Relaxed surfaces of Ir3Ru (P63/mmc)

Miller indices refer to the conventional cell with roughly a = 5.4 Å, c = 4.4 Å. A slab's termination, or an adsorbate's site, needn't be the most stable one. Unless it was free, the lattice is the bulk crystal's, which may come from another functional.

A (10-10) slab (18 Ir and 6 Ru atoms), relaxed in r2SCAN:
24
Lattice="4.3634 0 0 0 5.4533 0 0 0 27.0097" pbc="T T F"
Ir 1.091 1.355 7.367
Ir 1.091 4.098 7.367
Ru 3.273 0 7.958
Ir 3.273 2.727 7.958
Ir 1.091 0 9.608
Ru 1.091 2.727 9.577
Ir 3.273 1.369 10.337
Ir 3.273 4.084 10.337
Ir 1.091 1.372 11.934
Ir 1.091 4.081 11.934
Ir 3.273 0 12.695
Ru 3.273 2.727 12.699
Ru 1.091 0 14.31
Ir 1.091 2.727 14.315
Ir 3.273 1.355 15.076
Ir 3.273 4.099 15.076
Ir 1.091 1.357 16.673
Ir 1.091 4.096 16.673
Ru 3.273 0 17.433
Ir 3.273 2.727 17.401
Ir 1.091 0 19.052
Ru 1.091 2.727 19.052
Ir 3.273 1.372 19.643
Ir 3.273 4.082 19.643

A (20-21) slab (30 Ir and 10 Ru atoms), relaxed in r2SCAN:
40
Lattice="5.4533 0 0 2.7266 9.9228 0 0 0 23.0767" pbc="T T F"
Ir 2.727 4.405 7.316
Ru 5.453 4.394 7.3
Ir 4.1 9.344 7.305
Ir 6.807 9.344 7.305
Ru 2.727 1.663 7.569
Ir 5.453 1.652 7.577
Ir 4.094 6.633 7.578
Ir 6.812 6.633 7.578
Ir 1.36 3.254 9.26
Ir 4.093 3.254 9.26
Ir 2.727 8.219 9.292
Ru 5.453 8.221 9.258
Ir 1.372 0.604 9.64
Ir 4.081 0.604 9.64
Ru 2.727 5.568 9.628
Ir 5.453 5.553 9.629
Ru 2.727 2.124 11.347
Ir 5.453 2.118 11.363
Ir 4.081 7.083 11.36
Ir 6.825 7.083 11.36
Ir 1.372 4.429 11.717
Ir 4.081 4.429 11.717
Ru 2.727 9.389 11.73
Ir 5.453 9.394 11.714
Ir 1.354 0.986 13.437
Ir 4.099 0.986 13.437
Ru 2.727 5.945 13.449
Ir 5.453 5.96 13.448
Ir 2.727 3.293 13.785
Ru 5.453 3.292 13.819
Ir 4.093 8.258 13.817
Ir 6.813 8.258 13.817
Ir 1.359 4.879 15.499
Ir 4.094 4.879 15.499
Ru 2.727 9.85 15.508
Ir 5.453 9.86 15.5
Ir 1.354 2.168 15.771
Ir 4.1 2.168 15.771
Ir 2.727 7.107 15.761
Ru 5.453 7.119 15.777

A (10-11) slab (24 Ir and 8 Ru atoms), relaxed in r2SCAN:
32
Lattice="5.4533 0 0 2.7266 6.4299 0 0 0 26.7054" pbc="T T F"
Ir 2.727 1.59 7.373
Ru 5.453 1.602 7.369
Ir 4.093 3.63 8.307
Ir 6.814 3.63 8.307
Ir 4.09 6.261 8.769
Ir 6.816 6.261 8.769
Ru 2.727 1.92 9.88
Ir 5.453 1.907 9.894
Ir 2.727 4.564 10.4
Ru 5.453 4.556 10.391
Ir 1.368 0.171 11.483
Ir 4.085 0.171 11.483
Ir 1.369 2.792 12.022
Ir 4.084 2.792 12.022
Ru 2.727 4.853 13.084
Ir 5.453 4.858 13.071
Ru 2.727 1.069 13.621
Ir 5.453 1.064 13.634
Ir 1.369 3.13 14.683
Ir 4.084 3.13 14.683
Ir 4.085 5.751 15.223
Ir 6.822 5.751 15.223
Ir 2.727 1.358 16.306
Ru 5.453 1.367 16.314
Ru 2.727 4.002 16.826
Ir 5.453 4.015 16.812
Ir 4.09 6.092 17.937
Ir 6.817 6.092 17.937
Ir 1.36 2.293 18.399
Ir 4.093 2.293 18.399
Ir 2.727 4.333 19.333
Ru 5.453 4.32 19.336

A (0001) slab (18 Ir and 6 Ru atoms), relaxed in r2SCAN:
24
Lattice="5.4533 0 0 -2.7266 4.7227 0 0 0 25.3285" pbc="T T F"
Ir 1.379 0.796 7.262
Ir 4.074 0.796 7.262
Ru 0 3.148 7.269
Ir 2.727 3.13 7.262
Ir 0 1.575 9.398
Ru 2.727 1.574 9.392
Ir -1.363 3.935 9.398
Ir 1.363 3.935 9.398
Ir 1.369 0.79 11.582
Ir 4.084 0.79 11.582
Ru 0 3.148 11.574
Ir 2.727 3.142 11.582
Ir 0 1.581 13.747
Ir -1.358 3.932 13.747
Ir 1.358 3.932 13.747
Ru 2.727 1.574 13.755
Ir 1.364 0.787 15.93
Ir 4.089 0.787 15.93
Ru 0 3.148 15.936
Ir 2.727 3.148 15.93
Ir 0 1.593 18.067
Ru 2.727 1.574 18.059
Ir -1.347 3.926 18.067
Ir 1.347 3.926 18.067

A (30-32) slab (54 Ir and 18 Ru atoms), relaxed in r2SCAN:
72
Lattice="5.4533 0 0 0 16.1422 0 0 0 25.9094" pbc="T T F"
Ru 0 0.995 7.349
Ir 2.727 0.987 7.362
Ir 1.361 3.162 7.907
Ir 4.092 3.162 7.907
Ir 1.354 5.878 7.951
Ir 4.099 5.878 7.951
Ru 0 8.064 8.498
Ir 2.727 8.056 8.509
Ir 0 10.82 8.604
Ru 2.727 10.811 8.584
Ir 1.369 13.001 9.112
Ir 4.084 13.001 9.112
Ir 1.364 15.682 9.086
Ir 4.089 15.682 9.086
Ir 0 1.802 9.771
Ru 2.727 1.812 9.764
Ru 0 4.505 9.756
Ir 2.727 4.506 9.781
Ir 1.354 6.752 10.418
Ir 4.099 6.752 10.418
Ir 1.363 9.43 10.382
Ir 4.09 9.43 10.382
Ru 0 11.671 11.045
Ir 2.727 11.657 11.038
Ir 0 14.353 11
Ru 2.727 14.354 10.995
Ir 1.366 0.429 11.672
Ir 4.087 0.429 11.672
Ir 1.368 3.119 11.679
Ir 4.085 3.119 11.679
Ir 0 5.361 12.314
Ru 2.727 5.36 12.331
Ru 0 8.048 12.315
Ir 2.727 8.043 12.319
Ir 1.358 12.942 12.948
Ir 4.096 12.942 12.948
Ir 1.358 10.277 12.961
Ir 4.096 10.277 12.961
Ir 0 1.715 13.595
Ru 2.727 1.717 13.578
Ru 0 15.172 13.594
Ir 2.727 15.176 13.59
Ir 1.368 3.958 14.231
Ir 4.085 3.958 14.231
Ir 1.366 6.648 14.237
Ir 4.087 6.648 14.237
Ir 0 8.866 14.91
Ru 2.727 8.865 14.915
Ru 0 11.548 14.865
Ir 2.727 11.562 14.872
Ir 1.354 0.325 15.491
Ir 4.099 0.325 15.491
Ir 1.363 13.789 15.527
Ir 4.09 13.789 15.527
Ir 2.727 2.571 16.128
Ir 0 5.275 16.138
Ru 2.727 5.265 16.146
Ru 0 2.572 16.153
Ir 1.364 7.537 16.824
Ir 4.089 7.537 16.824
Ir 1.369 10.218 16.797
Ir 4.084 10.218 16.797
Ir 0 12.399 17.305
Ru 2.727 12.408 17.325
Ru 0 15.155 17.411
Ir 2.727 15.163 17.4
Ir 1.354 1.199 17.959
Ir 4.099 1.199 17.959
Ir 1.361 3.915 18.003
Ir 4.092 3.915 18.003
Ir 2.727 6.089 18.548
Ru 0 6.081 18.56

A (30-31) slab (42 Ir and 14 Ru atoms), relaxed in r2SCAN:
56
Lattice="5.4533 0 0 2.7266 13.9161 0 0 0 24.0452" pbc="T T F"
Ir 2.727 0.043 7.324
Ru 5.453 0.04 7.325
Ir 1.366 2.298 7.349
Ir 4.087 2.298 7.349
Ir 4.1 9.055 8.034
Ir 6.806 9.055 8.034
Ir 2.727 11.287 7.978
Ru 5.453 11.294 7.968
Ir 2.727 4.191 8.642
Ru 5.453 4.186 8.633
Ir 1.355 6.417 8.724
Ir 4.099 6.417 8.724
Ru 2.727 1.565 9.443
Ir 4.088 13.133 9.406
Ir 6.818 13.133 9.406
Ir 5.453 1.54 9.465
Ru 5.453 8.238 10.134
Ir 2.727 8.245 10.164
Ir 4.1 10.579 10.173
Ir 6.806 10.579 10.173
Ir 1.367 3.34 10.909
Ir 4.087 3.34 10.909
Ru 2.727 5.676 10.927
Ir 5.453 5.67 10.944
Ru 5.453 12.338 11.642
Ir 1.376 0.743 11.661
Ir 4.077 0.743 11.661
Ir 2.727 12.338 11.652
Ir 4.077 7.466 12.384
Ir 6.829 7.466 12.384
Ru 2.727 9.787 12.403
Ir 5.453 9.787 12.393
Ru 2.727 2.533 13.118
Ir 5.453 2.539 13.102
Ir 1.367 4.869 13.136
Ir 4.087 4.869 13.136
Ir 4.08 11.546 13.872
Ir 6.827 11.546 13.872
Ru 2.727 13.887 13.911
Ir 5.453 13.88 13.881
Ru 2.727 6.644 14.603
Ir 5.453 6.669 14.581
Ir 4.091 8.992 14.639
Ir 6.815 8.992 14.639
Ir 1.355 1.792 15.321
Ir 4.099 1.792 15.321
Ir 2.727 4.018 15.403
Ru 5.453 4.023 15.412
Ir 4.08 13.07 16.011
Ir 6.827 13.07 16.011
Ru 2.727 10.832 16.077
Ir 5.453 10.838 16.068
Ir 1.366 5.911 16.696
Ir 4.087 5.911 16.696
Ir 2.727 8.166 16.721
Ru 5.453 8.169 16.72

A (31-40) slab (48 Ir and 16 Ru atoms), relaxed in r2SCAN:
64
Lattice="4.3634 0 0 0 19.6621 0 0 0 26.6394" pbc="T T F"
Ir 1.091 19.414 7.455
Ir 3.273 17.903 7.853
Ir 1.091 2.266 8.076
Ru 3.273 0.846 8.314
Ir 1.091 4.895 8.716
Ir 3.273 3.438 8.98
Ru 1.091 17.389 9.183
Ir 1.091 7.495 9.331
Ru 3.273 6.053 9.596
Ir 3.273 16.055 9.625
Ir 1.091 0.405 9.93
Ir 1.091 10.152 9.947
Ir 3.273 8.702 10.196
Ir 3.273 18.588 10.327
Ir 1.091 12.742 10.523
Ru 1.091 3.046 10.572
Ru 3.273 11.348 10.829
Ir 3.273 1.562 10.99
Ir 1.091 15.44 11.042
Ir 1.091 5.662 11.231
Ir 3.273 14.027 11.403
Ir 3.273 4.173 11.618
Ru 1.091 8.302 11.807
Ir 1.091 18.156 11.831
Ir 3.273 6.828 12.238
Ru 3.273 16.639 12.203
Ir 1.091 1.155 12.523
Ir 1.091 10.946 12.454
Ir 3.273 9.439 12.838
Ir 3.273 19.309 12.915
Ru 1.091 13.601 13.013
Ir 1.091 3.768 13.179
Ir 3.273 12.113 13.46
Ru 3.273 2.28 13.626
Ir 1.091 16.234 13.724
Ir 1.091 6.442 13.801
Ir 3.273 14.726 14.116
Ir 3.273 4.935 14.185
Ir 1.091 9.053 14.402
Ru 1.091 18.904 14.437
Ru 3.273 7.579 14.832
Ir 3.273 17.387 14.808
Ir 1.091 11.708 15.021
Ir 1.091 1.854 15.237
Ir 3.273 10.219 15.409
Ir 3.273 0.441 15.597
Ir 1.091 14.318 15.65
Ru 1.091 4.533 15.811
Ir 3.273 3.139 16.116
Ru 3.273 12.834 16.067
Ir 1.091 16.955 16.312
Ir 1.091 7.179 16.443
Ir 3.273 5.728 16.692
Ir 3.273 15.476 16.71
Ru 1.091 9.828 17.043
Ir 1.091 19.488 17.015
Ir 3.273 8.386 17.308
Ru 3.273 18.154 17.456
Ir 1.091 12.443 17.66
Ir 3.273 10.986 17.924
Ru 1.091 15.035 18.325
Ir 3.273 13.615 18.563
Ir 1.091 17.64 18.786
Ir 3.273 16.129 19.184

A (30-31) slab (42 Ir and 14 Ru atoms), relaxed in r2SCAN:
56
Lattice="5.4533 0 0 2.7266 13.9161 0 0 0 24.053" pbc="T T F"
Ir 4.096 9.032 7.332
Ir 6.81 9.032 7.332
Ru 5.453 11.284 7.346
Ir 2.727 11.29 7.351
Ir 2.727 4.166 8.046
Ru 5.453 4.156 8.034
Ir 1.359 6.395 7.984
Ir 4.095 6.395 7.984
Ir 4.094 13.193 8.628
Ir 6.813 13.193 8.628
Ru 2.727 1.513 8.713
Ir 5.453 1.502 8.727
Ir 2.727 8.239 9.447
Ru 5.453 8.23 9.407
Ir 4.099 10.579 9.467
Ir 6.808 10.579 9.467
Ir 1.361 3.326 10.147
Ir 4.093 3.326 10.147
Ru 2.727 5.676 10.162
Ir 5.453 5.656 10.166
Ir 1.378 0.759 10.94
Ir 4.076 0.759 10.94
Ir 2.727 12.347 10.932
Ru 5.453 12.357 10.897
Ir 4.081 7.434 11.655
Ir 6.826 7.434 11.655
Ru 2.727 9.751 11.678
Ir 5.453 9.763 11.655
Ru 2.727 2.563 12.375
Ir 5.453 2.55 12.398
Ir 1.372 4.879 12.398
Ir 4.081 4.879 12.398
Ir 4.076 11.554 13.113
Ir 6.831 11.554 13.113
Ir 5.453 13.883 13.121
Ru 2.727 13.873 13.156
Ru 2.727 6.637 13.891
Ir 5.453 6.657 13.887
Ir 4.093 8.987 13.906
Ir 6.814 8.987 13.906
Ir 1.355 1.734 14.586
Ir 4.099 1.734 14.586
Ir 2.727 4.074 14.606
Ru 5.453 4.083 14.646
Ru 2.727 10.801 15.34
Ir 5.453 10.811 15.326
Ir 4.086 13.036 15.425
Ir 6.82 13.036 15.425
Ir 2.727 8.147 16.007
Ru 5.453 8.158 16.02
Ir 1.359 5.918 16.069
Ir 4.095 5.918 16.069
Ir 2.727 1.023 16.702
Ru 5.453 1.03 16.707
Ir 1.357 3.282 16.721
Ir 4.096 3.282 16.721

A (21-30) slab (36 Ir and 12 Ru atoms), relaxed in r2SCAN:
48
Lattice="4.3634 0 0 0 14.428 0 0 0 26.3138" pbc="T T F"
Ir 1.091 0.078 7.448
Ir 3.273 12.964 7.719
Ir 1.091 2.529 8.283
Ru 3.273 1.095 8.397
Ru 1.091 12.338 8.999
Ir 1.091 5.097 9.146
Ir 3.273 3.626 9.288
Ir 3.273 10.972 9.33
Ir 1.091 0.518 9.969
Ir 1.091 7.616 9.954
Ru 3.273 6.192 10.141
Ir 3.273 13.438 10.24
Ir 1.091 10.243 10.693
Ru 1.091 3.093 10.837
Ir 3.273 8.808 10.94
Ir 3.273 1.578 11.123
Ir 1.091 5.657 11.708
Ir 1.091 12.876 11.704
Ru 3.273 11.334 11.947
Ir 3.273 4.132 11.975
Ru 1.091 8.244 12.511
Ir 1.091 1.04 12.615
Ir 3.273 6.722 12.826
Ir 3.273 13.932 12.881
Ir 1.091 10.802 13.433
Ir 1.091 3.583 13.488
Ir 3.273 9.266 13.699
Ru 3.273 2.062 13.802
Ir 1.091 6.173 14.339
Ru 1.091 13.399 14.367
Ir 3.273 4.648 14.605
Ir 3.273 11.858 14.61
Ir 1.091 8.728 15.191
Ir 1.091 1.498 15.374
Ru 3.273 7.213 15.477
Ir 3.273 0.063 15.621
Ir 1.091 11.296 16.074
Ru 1.091 4.114 16.173
Ir 3.273 9.788 16.345
Ir 3.273 2.69 16.36
Ir 1.091 6.68 17.025
Ir 1.091 13.761 16.984
Ir 3.273 5.209 17.167
Ru 3.273 12.396 17.315
Ru 1.091 9.211 17.917
Ir 3.273 7.777 18.031
Ir 1.091 11.769 18.595
Ir 3.273 10.227 18.865

A (30-32) slab (54 Ir and 18 Ru atoms), relaxed in r2SCAN:
72
Lattice="5.4533 0 0 0 16.1422 0 0 0 25.9127" pbc="T T F"
Ir 1.383 15.75 7.349
Ir 4.071 15.75 7.349
Ir 0 1.778 7.913
Ru 2.727 1.789 7.904
Ru 0 4.516 7.954
Ir 2.727 4.526 7.972
Ir 1.357 6.7 8.512
Ir 4.096 6.7 8.512
Ir 1.355 9.425 8.592
Ir 4.098 9.425 8.592
Ru 0 11.62 9.103
Ir 2.727 11.617 9.114
Ir 0 14.302 9.107
Ru 2.727 14.301 9.07
Ir 1.374 0.439 9.778
Ir 4.08 0.439 9.778
Ir 1.364 3.132 9.76
Ir 4.089 3.132 9.76
Ir 0 5.359 10.412
Ru 2.727 5.377 10.416
Ru 0 8.057 10.388
Ir 2.727 8.051 10.406
Ir 1.359 12.972 10.99
Ir 4.094 12.972 10.99
Ir 1.356 10.289 11.053
Ir 4.097 10.289 11.053
Ir 0 1.728 11.683
Ru 2.727 1.732 11.685
Ru 0 15.183 11.671
Ir 2.727 15.182 11.655
Ir 1.367 3.983 12.328
Ir 4.086 3.983 12.328
Ir 1.369 6.668 12.32
Ir 4.084 6.668 12.32
Ru 0 11.559 12.945
Ir 0 8.897 12.96
Ru 2.727 8.896 12.967
Ir 2.727 11.559 12.953
Ir 1.36 0.331 13.585
Ir 4.094 0.331 13.585
Ir 1.358 13.788 13.593
Ir 4.095 13.788 13.593
Ru 0 2.581 14.227
Ir 2.727 2.586 14.23
Ru 2.727 5.273 14.242
Ir 0 5.274 14.258
Ir 1.368 7.484 14.923
Ir 4.086 7.484 14.923
Ir 1.37 10.166 14.86
Ir 4.083 10.166 14.86
Ir 0 12.405 15.506
Ru 2.727 12.398 15.525
Ru 0 15.078 15.496
Ir 2.727 15.096 15.501
Ir 1.353 3.875 16.134
Ir 4.1 3.875 16.134
Ir 1.362 1.182 16.153
Ir 4.091 1.182 16.153
Ru 0 6.154 16.843
Ir 2.727 6.154 16.806
Ir 0 8.838 16.799
Ru 2.727 8.835 16.81
Ir 1.371 11.031 17.321
Ir 4.082 11.031 17.321
Ir 1.37 13.756 17.401
Ir 4.083 13.756 17.401
Ir 0 15.929 17.941
Ru 0 2.524 18.009
Ir 2.727 2.535 17.999
Ru 2.727 15.94 17.959
Ir 1.344 4.706 18.564
Ir 4.109 4.706 18.564

A (11-21) slab (30 Ir and 10 Ru atoms), relaxed in r2SCAN:
40
Lattice="6.9841 0 0 0.5971 6.9585 0 0 0 24.8315" pbc="T T F"
Ir 3.117 1.785 7.373
Ru 5.539 2.964 7.366
Ir 6.921 5.291 7.39
Ir 2.356 6.44 7.387
Ir 6.609 0.78 8.289
Ir 1.011 3.06 8.289
Ir 3.424 4.229 8.284
Ru 4.82 6.529 8.274
Ir 4.471 1.942 9.541
Ir 5.81 4.268 9.543
Ru 1.27 5.424 9.547
Ir 2.01 0.808 9.566
Ru 6.893 2.072 10.668
Ir 2.348 3.219 10.687
Ir 3.698 5.554 10.664
Ir 6.138 6.691 10.667
Ru 3.397 0.975 11.836
Ir 4.758 3.298 11.838
Ir 7.191 4.453 11.844
Ir 1.564 6.782 11.837
Ir 5.843 1.1 12.988
Ir 1.291 2.254 12.994
Ru 2.652 4.577 12.995
Ir 5.083 5.729 12.994
Ir 3.702 2.333 14.144
Ru 6.141 3.48 14.164
Ir 0.509 5.82 14.164
Ir 2.949 6.957 14.167
Ru 4.779 0.128 15.285
Ir 0.239 1.285 15.289
Ir 1.579 3.61 15.29
Ir 4.04 4.745 15.265
Ir 2.625 1.323 16.547
Ir 5.038 2.492 16.543
Ir 6.424 4.773 16.543
Ru 1.826 5.982 16.557
Ir 6.113 0.262 17.442
Ir 4.291 6.071 17.444
Ru 0.511 2.589 17.465
Ir 2.933 3.768 17.459

A (10-12) slab (36 Ir and 12 Ru atoms), relaxed in r2SCAN:
48
Lattice="5.4533 0 0 0 10.4045 0 0 0 26.9637" pbc="T T F"
Ru 0 2.368 7.409
Ir 2.727 2.358 7.406
Ir 1.373 0.293 8.279
Ir 4.08 0.293 8.279
Ir 1.36 4.038 8.896
Ir 4.093 4.038 8.896
Ir 0 8.576 9.222
Ru 2.727 8.584 9.228
Ir 0 1.923 9.915
Ru 2.727 1.932 9.898
Ir 1.36 6.416 10.086
Ir 4.094 6.416 10.086
Ir 1.365 10.162 10.87
Ir 4.089 10.162 10.87
Ru 0 4.301 11.162
Ir 2.727 4.303 11.173
Ru 0 7.979 11.797
Ir 2.727 7.981 11.79
Ir 1.37 2.102 12.183
Ir 4.083 2.102 12.183
Ir 1.359 5.876 12.819
Ir 4.095 5.876 12.819
Ir 0 10.318 13.162
Ru 2.727 10.32 13.154
Ir 0 3.747 13.802
Ru 2.727 3.744 13.81
Ir 1.359 8.189 14.145
Ir 4.095 8.189 14.145
Ir 1.37 1.558 14.781
Ir 4.083 1.558 14.781
Ru 0 6.086 15.167
Ir 2.727 6.083 15.173
Ru 0 9.763 15.802
Ir 2.727 9.762 15.791
Ir 1.365 3.903 16.094
Ir 4.089 3.903 16.094
Ir 1.36 7.649 16.878
Ir 4.094 7.649 16.878
Ir 0 1.737 17.049
Ru 2.727 1.727 17.066
Ir 0 5.489 17.741
Ru 2.727 5.48 17.736
Ir 1.36 10.027 18.067
Ir 4.093 10.027 18.067
Ir 1.373 3.367 18.685
Ir 4.08 3.367 18.685
Ru 0 1.292 19.554
Ir 2.727 1.302 19.558
